Relaxed surfaces of Mg2PN3 (Cmc21)

Miller indices refer to the conventional cell with roughly a = 9.7 Å, b = 5.6 Å, c = 4.7 Å. A slab's termination, or an adsorbate's site, needn't be the most stable one. Unless it was free, the lattice is the bulk crystal's, which may come from another functional.

A (100) slab with H added as an adsorbate (HMg16N24P8, net moment 1 μB), relaxed in r2SCAN with the first 24 atoms held:
49
Lattice="4.7095 5.652 0 -4.7095 5.652 0 0 0 22.3572" pbc="T T F"
Mg -0.067 3.743 6.02
Mg -2.422 7.561 6.02
Mg 2.288 7.561 6.02
Mg -0.067 9.395 6.02
N -0.339 1.729 6.103
N -2.694 3.923 6.103
N 2.015 3.923 6.103
N -0.339 7.381 6.103
P -0.014 0.927 7.469
P -2.369 4.725 7.469
P 2.341 4.725 7.469
N -0.699 5.036 7.495
N 4.01 5.036 7.495
N -3.054 6.268 7.495
N 1.655 6.268 7.495
P -0.014 6.579 7.469
N -0.352 1.714 8.853
N -2.707 3.938 8.853
N 2.002 3.938 8.853
N -0.352 7.366 8.853
Mg -0.124 3.77 9.098
Mg -2.479 7.534 9.098
Mg 2.23 7.534 9.098
Mg -0.124 9.422 9.098
Mg -0.136 0.922 10.758
Mg -2.433 4.709 10.758
Mg 2.192 4.721 10.783
Mg -0.121 6.627 10.783
N -0.309 4.576 10.959
N 1.995 6.766 10.971
N -0.39 10.163 10.993
N -2.72 6.774 11.074
N -0.689 2.256 12.284
P 2.372 7.557 12.33
N 1.652 9.07 12.307
N 1.645 3.518 12.439
P -0.058 3.818 12.378
P -2.396 7.65 12.385
P 0.005 9.421 12.379
N -0.726 7.87 12.47
N -0.541 4.628 13.666
N 2.161 6.709 13.702
N -0.175 10.272 13.728
N -2.867 6.852 13.79
Mg -0.317 0.992 13.878
Mg -2.609 4.749 13.861
Mg 0.121 6.521 13.893
Mg 2.435 4.626 14.132
H -2.599 7.46 14.578
